Relaxed surfaces of TaFeCo (Imma)

Miller indices refer to the conventional cell with roughly a = 4.8 Å, b = 4.8 Å, c = 6.8 Å. A slab's termination, or an adsorbate's site, needn't be the most stable one. Unless it was free, the lattice is the bulk crystal's, which may come from another functional.

A (101) slab (6 Co, 6 Fe and 6 Ta atoms, net moment 20.5 μB), relaxed in r2SCAN with the first 6 atoms held:
18
Lattice="4.7537 0 0 -2.3768 4.1519 0 0 0 25.3448" pbc="T T F"
Ta 1.188 3.196 11.421
Co 3.565 1.818 11.938
Ta 1.188 0.44 12.455
Co 3.565 0.348 13.924
Fe 0 2.424 13.924
Fe 2.377 2.424 13.924
Ta 3.565 1.966 7.646
Co 1.188 0.618 7.843
Ta 1.188 3.345 8.502
Fe 0.003 1.186 9.938
Fe 2.374 1.186 9.938
Co -1.188 3.28 9.934
Ta 1.188 0.257 15.377
Co 1.188 3.073 15.886
Ta 3.565 1.612 16.514
Co 1.188 1.467 17.678
Fe 0.001 3.625 17.869
Fe 2.375 3.625 17.869

A (112) slab (10 Co, 10 Fe and 10 Ta atoms, net moment 34.1 μB), relaxed in r2SCAN with the first 12 atoms held:
30
Lattice="4.7841 0 0 -0.1898 6.8538 0 0 0 25.6813" pbc="T T F"
Ta 2.183 1.017 11.011
Co 0.892 5.302 11.035
Fe 3.284 5.302 11.035
Ta 4.576 2.732 11.06
Co 4.59 0.193 12.231
Fe 2.104 3.62 12.231
Fe 0.923 1.939 13.426
Co 3.315 1.939 13.426
Ta 4.415 4.509 13.401
Ta 2.024 6.223 13.451
Fe 4.526 0.258 14.621
Co 2.039 3.685 14.621
Fe 2.349 3.689 7.49
Co -0.172 6.564 7.591
Fe 1.036 1.828 8.533
Co 3.445 1.808 8.594
Ta 4.582 4.337 8.716
Ta 2.175 6.195 8.682
Fe 4.677 0.151 9.83
Co 2.163 3.571 9.794
Ta 2.085 1.201 15.803
Ta 4.459 2.822 15.81
Co 0.778 5.443 15.796
Fe 3.159 5.401 15.799
Co 4.505 0.212 17.181
Fe 1.96 3.803 17.152
Ta 4.362 4.523 18.013
Ta 2.009 6.406 18.012
Co 3.255 2.053 18.083
Fe 0.838 1.996 18.218

A (110) slab (8 Co, 8 Fe and 8 Ta atoms, net moment 27.2 μB), relaxed in r2SCAN with the first 9 atoms held:
24
Lattice="4.7841 0 0 0.1291 4.7824 0 0 0 27.7463" pbc="T T F"
Co 1.34 3.633 11.732
Fe 3.732 3.633 11.732
Ta 0.079 1.29 12.589
Co 2.487 0.092 13.445
Fe 2.552 2.484 13.445
Ta 0.24 3.677 14.301
Fe 1.371 1.334 15.158
Co 3.763 1.334 15.158
Ta 2.631 3.773 16.014
Ta 4.781 3.478 7.769
Co 3.611 1.085 8.283
Fe 1.31 1.162 8.273
Ta 2.441 3.579 9.161
Fe 0.025 0.03 10.034
Co 0.079 2.385 10.014
Ta 2.458 1.21 10.887
Fe 0.17 0.163 16.869
Co 0.258 2.564 16.903
Ta 2.642 1.419 17.702
Fe 3.902 3.785 18.643
Co 1.483 3.821 18.662
Ta 0.259 1.389 19.376
Co 2.649 0.46 20.108
Fe 2.637 2.697 20.358

A (211) slab (24 Co, 24 Fe and 24 Ta atoms, net moment 84.8 μB), relaxed in r2SCAN:
72
Lattice="4.7841 0 0 -0.1975 15.7326 0 0 0 27.396" pbc="T T F"
Fe 3.494 1.853 7.488
Co 3.589 3.948 8.421
Ta 1.145 5.411 8.403
Fe 2.329 7.967 8.45
Fe 0.042 0.047 8.468
Co 2.453 0.044 8.499
Co 1.112 11.482 8.54
Ta 3.364 13.328 8.459
Co 0.045 7.899 8.571
Ta 1.111 2.497 8.745
Ta 3.488 10.373 8.863
Fe 3.492 6.105 9.448
Fe 0.979 13.934 9.433
Ta 3.483 1.793 10.307
Ta 1.055 9.651 10.354
Co 2.261 4.306 10.535
Co 4.559 12.174 10.539
Co 1.113 0.365 10.571
Fe 4.624 4.3 10.557
Co 3.422 8.225 10.569
Fe 2.139 12.165 10.563
Ta 1.043 6.792 10.848
Ta 3.325 14.698 10.887
Fe 1.043 2.532 11.598
Fe 3.355 10.39 11.612
Ta 3.401 6.108 12.386
Ta 0.902 13.973 12.386
Co 0.991 4.672 12.641
Co 3.284 12.548 12.645
Fe 2.221 0.751 12.662
Co 4.622 0.761 12.67
Co 2.143 8.609 12.668
Fe 4.532 8.606 12.662
Ta 3.368 3.234 12.894
Ta 0.883 11.111 12.913
Fe 0.927 6.818 13.689
Fe 3.212 14.707 13.707
Ta 0.968 2.559 14.502
Ta 3.256 10.414 14.483
Fe 2.115 5.042 14.734
Co 4.498 5.032 14.726
Co 1.995 12.917 14.728
Fe 4.391 12.92 14.734
Co 3.345 1.121 14.755
Co 0.855 8.977 14.751
Ta 3.237 7.552 15.01
Ta 0.737 15.417 15.01
Fe 3.293 3.261 15.798
Fe 0.784 11.135 15.784
Ta 0.814 6.827 16.509
Ta 3.095 14.734 16.548
Fe 4.496 1.493 16.839
Co 3.223 5.427 16.825
Fe 1.999 9.36 16.833
Co 0.716 13.301 16.827
Co 2.075 1.487 16.861
Co 4.364 9.352 16.857
Ta 3.084 11.875 17.042
Ta 0.853 3.999 17.089
Fe 0.646 15.42 17.948
Fe 3.16 7.591 17.963
Ta 0.65 11.153 18.533
Ta 3.225 3.296 18.651
Co 4.093 13.626 18.825
Co 1.883 5.749 18.897
Fe 4.295 5.746 18.928
Ta 0.775 8.198 18.937
Co 3.027 10.043 18.856
Fe 1.809 13.558 18.946
Ta 3.191 0.382 18.993
Co 0.747 1.845 18.975
Fe 0.843 3.94 19.908

A (001) slab (8 Co, 8 Fe and 8 Ta atoms, net moment 28.5 μB), relaxed in r2SCAN with the first 9 atoms held:
24
Lattice="4.7537 0 0 0 4.941 0 0 0 27.3789" pbc="T T F"
Ta 1.188 0 11.656
Co 3.565 1.235 12.455
Co 3.565 3.706 12.455
Ta 1.188 2.471 13.255
Fe 0 0 14.124
Fe 2.377 0 14.124
Ta 3.565 2.471 14.993
Co 1.188 1.235 15.792
Co 1.188 3.706 15.792
Fe 2.403 0 7.465
Fe 4.728 0 7.465
Ta 3.565 2.471 8.34
Co 1.188 1.254 9.044
Co 1.188 3.687 9.044
Ta 3.565 0 9.945
Fe 0 2.471 10.779
Fe 2.377 2.471 10.779
Ta 3.565 0 16.614
Fe 2.387 2.471 17.456
Fe 4.744 2.471 17.456
Ta 1.188 0 18.359
Co 3.565 1.155 19.171
Co 3.565 3.786 19.171
Ta 1.188 2.471 19.663

A (100) slab (10 Co, 10 Fe and 10 Ta atoms, net moment 36.1 μB), relaxed in r2SCAN with the first 12 atoms held:
30
Lattice="4.7537 0 0 0 6.6739 0 0 0 26.0173" pbc="T T F"
Fe 0 0 11.156
Fe 2.377 0 11.156
Ta 3.565 2.468 11.156
Ta 1.188 4.206 11.156
Co 1.188 1.668 12.391
Co 3.565 5.005 12.391
Ta 3.565 0.869 13.626
Fe 0 3.337 13.626
Fe 2.377 3.337 13.626
Ta 1.188 5.805 13.626
Co 1.188 1.668 14.862
Co 3.565 5.005 14.862
Co 1.188 1.282 7.559
Co 3.565 5.392 7.559
Fe 0 3.337 8.621
Fe 2.377 3.337 8.621
Ta 3.565 0.909 8.693
Ta 1.188 5.765 8.693
Co 1.188 1.695 9.917
Co 3.565 4.979 9.917
Fe 0 0 16.056
Fe 2.377 0 16.056
Ta 3.565 2.507 16.096
Ta 1.188 4.167 16.096
Co 1.188 1.637 17.416
Co 3.565 5.037 17.416
Ta 3.565 0.88 18.367
Ta 1.188 5.794 18.367
Fe 0 3.337 18.529
Fe 2.377 3.337 18.529

A (013) slab (24 Co, 24 Fe and 24 Ta atoms, net moment 85.3 μB), relaxed in r2SCAN:
72
Lattice="4.941 0 0 0 15.7454 0 0 0 26.9894" pbc="T T F"
Fe 0 13.545 7.465
Fe 0 0.013 8.342
Ta 2.471 1.512 8.412
Ta 0 9.477 8.415
Co 1.247 11.843 8.448
Co 3.694 11.843 8.448
Fe 2.471 7.715 8.451
Co 1.309 4.084 8.558
Co 3.633 4.084 8.558
Ta 2.471 14.262 8.648
Ta 0 6.424 8.797
Fe 0 2.15 9.335
Fe 2.471 10.012 9.346
Ta 2.471 5.735 10.195
Ta 0 13.642 10.184
Co 1.231 0.383 10.417
Co 3.71 0.383 10.417
Co 1.242 8.251 10.412
Co 3.699 8.251 10.412
Fe 0 4.288 10.488
Fe 2.471 12.172 10.498
Ta 2.471 2.892 10.808
Ta 0 10.775 10.819
Fe 0 6.469 11.449
Fe 2.471 14.347 11.446
Ta 0 2.142 12.209
Ta 2.471 10.012 12.194
Fe 2.471 0.734 12.48
Co 1.231 4.686 12.511
Co 3.71 4.686 12.511
Fe 0 8.622 12.472
Co 1.241 12.564 12.502
Co 3.701 12.564 12.502
Ta 2.471 7.168 12.746
Ta 0 15.043 12.739
Fe 2.471 2.884 13.492
Fe 0 10.771 13.497
Ta 0 6.487 14.243
Ta 2.471 14.357 14.25
Co 1.23 1.091 14.487
Co 3.711 1.091 14.487
Fe 2.471 5.033 14.517
Co 1.239 8.969 14.478
Co 3.702 8.969 14.478
Fe 0 12.921 14.509
Ta 0 3.643 14.795
Ta 2.471 11.513 14.78
Fe 2.471 7.186 15.54
Fe 0 15.054 15.544
Ta 2.471 2.88 16.17
Ta 0 10.763 16.181
Fe 0 1.483 16.491
Fe 2.471 9.367 16.501
Co 1.229 5.404 16.578
Co 3.712 5.404 16.578
Co 1.24 13.272 16.572
Co 3.701 13.272 16.572
Ta 2.471 0.013 16.805
Ta 0 7.92 16.794
Fe 0 3.643 17.644
Fe 2.471 11.505 17.654
Ta 2.471 7.231 18.192
Ta 0 15.139 18.341
Co 1.162 9.571 18.432
Co 3.779 9.571 18.432
Co 1.223 1.812 18.541
Co 3.718 1.812 18.541
Fe 0 5.94 18.538
Ta 2.471 4.178 18.574
Ta 0 12.143 18.577
Fe 2.471 13.642 18.647
Fe 2.471 0.11 19.524

A (103) slab (24 Co, 24 Fe and 24 Ta atoms, net moment 89.6 μB), relaxed in r2SCAN:
72
Lattice="4.7537 0 0 0 16.2562 0 0 0 27.071" pbc="T T F"
Co 3.565 5.215 7.669
Ta 1.188 1.606 8.352
Co 3.565 3.063 8.372
Fe 2.381 7.201 8.411
Fe 4.749 7.201 8.411
Ta 3.565 9.753 8.387
Fe 0.005 15.26 8.449
Fe 2.372 15.26 8.449
Co 1.188 11.463 8.481
Ta 1.188 4.564 8.69
Ta 3.565 12.69 8.797
Co 1.188 9.064 9.332
Co 3.565 0.895 9.36
Ta 3.565 5.347 10.224
Ta 1.188 13.5 10.265
Co 1.188 6.822 10.448
Fe 0.001 2.721 10.488
Fe 2.376 2.721 10.488
Fe 0.006 10.863 10.474
Fe 2.371 10.863 10.474
Co 3.565 14.945 10.482
Ta 1.188 0.155 10.751
Ta 3.565 8.266 10.755
Co 1.188 4.55 11.477
Co 3.565 12.68 11.486
Ta 3.565 0.821 12.279
Ta 1.188 8.976 12.255
Co 1.188 2.305 12.528
Fe 0.002 6.36 12.51
Fe 2.375 6.36 12.51
Co 3.565 10.438 12.52
Fe 2.379 14.493 12.529
Fe 4.752 14.493 12.529
Ta 3.565 3.763 12.749
Ta 1.188 11.902 12.752
Co 1.188 0.048 13.544
Co 3.565 8.171 13.527
Ta 1.188 4.457 14.322
Ta 3.565 12.574 14.319
Co 3.565 5.915 14.543
Fe 0.002 9.983 14.542
Fe 2.375 9.983 14.542
Fe 2.379 1.86 14.561
Fe 4.752 1.86 14.561
Co 1.188 14.038 14.551
Ta 1.188 7.398 14.792
Ta 3.565 15.5 14.816
Co 3.565 3.67 15.594
Co 1.188 11.796 15.585
Ta 3.565 8.065 16.32
Ta 1.188 16.21 16.316
Co 3.565 1.398 16.623
Fe 2.378 5.499 16.583
Fe 4.752 5.499 16.583
Co 1.188 9.531 16.589
Fe 2.382 13.613 16.597
Fe 4.748 13.613 16.597
Ta 1.188 2.872 16.847
Ta 3.565 10.976 16.806
Co 1.188 7.325 17.711
Co 3.565 15.412 17.739
Ta 1.188 11.786 18.274
Ta 3.565 3.656 18.381
Fe 2.382 9.216 18.622
Fe 4.748 9.216 18.622
Co 3.565 13.013 18.59
Fe 0.004 1.018 18.66
Fe 2.372 1.018 18.66
Co 1.188 5.156 18.699
Ta 3.565 6.614 18.719
Ta 1.188 14.723 18.684
Co 1.188 3.005 19.402

A (301) slab (28 Co, 28 Fe and 28 Ta atoms, net moment 102.9 μB), relaxed in r2SCAN:
84
Lattice="4.7537 0 0 0 20.6223 0 0 0 26.0932" pbc="T T F"
Co 3.565 6.073 7.616
Ta 1.188 11.65 7.926
Ta 3.565 1.338 8.006
Fe 2.386 3.824 8.273
Fe 4.744 3.824 8.273
Co 1.188 8.781 8.277
Fe 2.387 14.109 8.259
Fe 4.744 14.109 8.259
Co 3.565 19.084 8.348
Ta 1.188 6.137 8.859
Co 3.565 12.172 8.922
Co 1.188 1.912 9.002
Ta 3.565 16.546 8.959
Ta 3.565 7.847 9.328
Ta 1.188 18.261 9.351
Co 1.188 15.546 9.701
Fe 2.393 10.242 9.769
Fe 4.737 10.242 9.769
Fe 0.018 20.612 9.849
Fe 2.359 20.612 9.849
Co 3.565 5.102 9.883
Ta 1.188 12.736 10.42
Ta 3.565 2.43 10.532
Co 1.188 8.351 10.627
Co 3.565 18.727 10.685
Ta 3.565 14.352 10.807
Ta 1.188 4.043 10.925
Co 3.565 11.622 11.359
Fe 2.378 16.785 11.431
Fe 4.753 16.785 11.431
Co 1.188 1.341 11.478
Fe 0.002 6.448 11.468
Fe 2.375 6.448 11.468
Ta 3.565 8.894 12.039
Ta 1.188 19.232 12.068
Co 1.188 14.874 12.173
Co 3.565 4.564 12.317
Ta 1.188 10.529 12.374
Ta 3.565 0.23 12.48
Co 1.188 7.803 13.047
Fe 0 12.953 12.982
Fe 2.376 12.953 12.982
Co 3.565 18.115 13.047
Fe 0 2.654 13.111
Fe 2.376 2.654 13.111
Ta 3.565 15.377 13.613
Ta 1.188 5.078 13.719
Co 3.565 11.043 13.776
Co 1.188 0.733 13.92
Ta 1.188 16.997 14.025
Ta 3.565 6.712 14.054
Fe 0.002 9.159 14.625
Fe 2.375 9.159 14.625
Co 1.188 14.266 14.616
Co 3.565 3.985 14.734
Fe 2.378 19.444 14.662
Fe 4.753 19.444 14.662
Ta 1.188 11.564 15.168
Ta 3.565 1.255 15.287
Co 3.565 17.502 15.408
Co 1.188 7.256 15.466
Ta 3.565 13.176 15.562
Ta 1.188 2.871 15.673
Co 3.565 10.504 16.21
Fe 0.018 15.617 16.244
Fe 2.359 15.617 16.244
Fe 2.393 5.365 16.324
Fe 4.737 5.365 16.324
Co 1.188 0.061 16.392
Ta 1.188 17.968 16.743
Ta 3.565 7.76 16.765
Co 1.188 13.695 17.091
Ta 3.565 19.683 17.134
Co 3.565 3.435 17.171
Ta 1.188 9.47 17.234
Co 3.565 17.145 17.746
Fe 2.387 1.498 17.834
Fe 4.744 1.498 17.834
Co 1.188 6.826 17.816
Fe 2.386 11.783 17.821
Fe 4.744 11.783 17.821
Ta 3.565 14.269 18.088
Ta 1.188 3.957 18.168
Co 3.565 9.534 18.477
